Relaxed structures: Fm-3m Na2O(111) on P63/mmc WSe2(0001)

3 cells of Na2O(111) on 4 of WSe2(0001), with [11-2] along [11-20]; the film is strained by −1.3% and −1.3% in the plane and +1.1% along its normal. The learned potential PET-MAD placed the film on the substrate, for up to three pairs of terminations. DFT then relaxed up to 6 Å on each side of the interface, with the rest of the substrate held and the rest of the film rigid, and the same atoms of each slab alone.

The strained slab of Fm-3m Na2O(111) alone (36 Na and 18 O atoms), relaxed in r2SCAN+rVV10:
54
Lattice="6.5986 0 0 -3.2993 5.7146 0 0 0 30.72" pbc="T T F"
Na -0.471 0.889 6.541
Na 2.829 2.794 6.541
Na -0.471 4.699 6.541
O 1.729 0.889 7.375
O -1.57 2.794 7.375
O 1.729 4.699 7.375
Na 3.929 0.89 8.178
Na 0.629 2.795 8.178
Na -2.67 4.699 8.178
Na 1.728 0.891 9.764
Na -1.571 2.796 9.764
Na 1.728 4.7 9.764
O 3.928 0.891 10.572
O 0.629 2.796 10.572
O -2.67 4.701 10.572
Na -0.471 0.891 11.374
Na 2.829 2.796 11.374
Na -0.471 4.701 11.374
Na 3.928 0.892 12.957
Na 0.628 2.797 12.957
Na -2.671 4.702 12.957
O -0.471 0.893 13.758
O 2.829 2.798 13.758
O -0.471 4.702 13.758
Na 1.729 0.893 14.561
Na -1.57 2.798 14.561
Na 1.729 4.703 14.561
Na -0.471 0.892 16.146
Na 2.828 2.797 16.146
Na -0.471 4.702 16.146
O 1.729 0.893 16.947
O -1.571 2.798 16.947
O 1.729 4.702 16.947
Na 3.928 0.893 17.75
Na 0.629 2.798 17.75
Na -2.67 4.703 17.75
Na 1.728 0.892 19.335
Na -1.571 2.797 19.335
Na 1.728 4.702 19.335
O 3.931 0.892 20.132
O 0.632 2.797 20.132
O -2.667 4.702 20.132
Na -0.471 0.892 20.927
Na 2.828 2.797 20.927
Na -0.471 4.702 20.927
Na 3.933 0.894 22.507
Na 0.634 2.799 22.507
Na -2.666 4.704 22.507
O -0.467 0.895 23.322
O 2.833 2.8 23.322
O -0.467 4.705 23.322
Na 1.733 0.893 24.162
Na -1.566 2.798 24.162
Na 1.733 4.703 24.162
